Relaxed crystal structures

Ag2HgGeSeS3 (Cm), relaxed in HSE06:
{"group": "Cm", "cell": {"a": 8.106, "b": 7.998, "c": 7.176, "beta": 123.92}, "sites": [["Ag", "4b", 0, 0.2323, 0], ["Hg", "2a", 0.4869, 0, 0.4909], ["Ge", "2a", 0.9803, 0, 0.4824], ["Se", "2a", 0.3322, 0, 0.7322], ["S", "2a", 0.8708, 0, 0.7072], ["S", "4b", 0.3749, 0.2762, 0.2571]]}

Ag2HgGeTeS3 (Cm), relaxed in HSE06:
{"group": "Cm", "cell": {"a": 8.334, "b": 8.094, "c": 7.241, "beta": 123.95}, "sites": [["Ag", "4b", 0, 0.2165, 0], ["Hg", "2a", 0.4823, 0, 0.4836], ["Ge", "2a", 0.958, 0, 0.4607], ["Te", "2a", 0.3301, 0, 0.7378], ["S", "2a", 0.8534, 0, 0.6855], ["S", "4b", 0.3636, 0.2763, 0.2412]]}

HgAu2GeSeS3 (Cm), relaxed in HSE06:
{"group": "Cm", "cell": {"a": 8.794, "b": 7.756, "c": 7.615, "beta": 128.12}, "sites": [["Au", "4b", 0, 0.1933, 0], ["Hg", "2a", 0.2925, 0, 0.5003], ["Ge", "2a", 0.8819, 0, 0.5201], ["Se", "2a", 0.225, 0, 0.7807], ["S", "2a", 0.7684, 0, 0.7151], ["S", "4b", 0.31, 0.2646, 0.3087]]}

Ag2CdGeSeS3 (Cm), relaxed in HSE06:
{"group": "Cm", "cell": {"a": 8.097, "b": 7.986, "c": 7.172, "beta": 123.95}, "sites": [["Ag", "4b", 0, 0.2342, 0], ["Cd", "2a", 0.4922, 0, 0.4851], ["Ge", "2a", 0.9853, 0, 0.4852], ["Se", "2a", 0.3369, 0, 0.7291], ["S", "2a", 0.874, 0, 0.7083], ["S", "4b", 0.3768, 0.276, 0.2588]]}

Cu2CdGeSe4 (I-42m), relaxed in HSE06:
{"group": "I-42m", "cell": {"a": 5.79, "c": 11.157}, "sites": [["Cd", "2a", 0, 0, 0], ["Ge", "2b", 0, 0, 0.5], ["Cu", "4d", 0, 0.5, 0.25], ["Se", "8i", 0.2709, 0.2709, 0.1325]]}

Cu2HgGeS4 (I-42m), relaxed in HSE06:
{"group": "I-42m", "cell": {"a": 5.518, "c": 10.601}, "sites": [["Hg", "2a", 0, 0, 0], ["Ge", "2b", 0, 0, 0.5], ["Cu", "4d", 0, 0.5, 0.25], ["S", "8i", 0.2753, 0.2753, 0.1316]]}
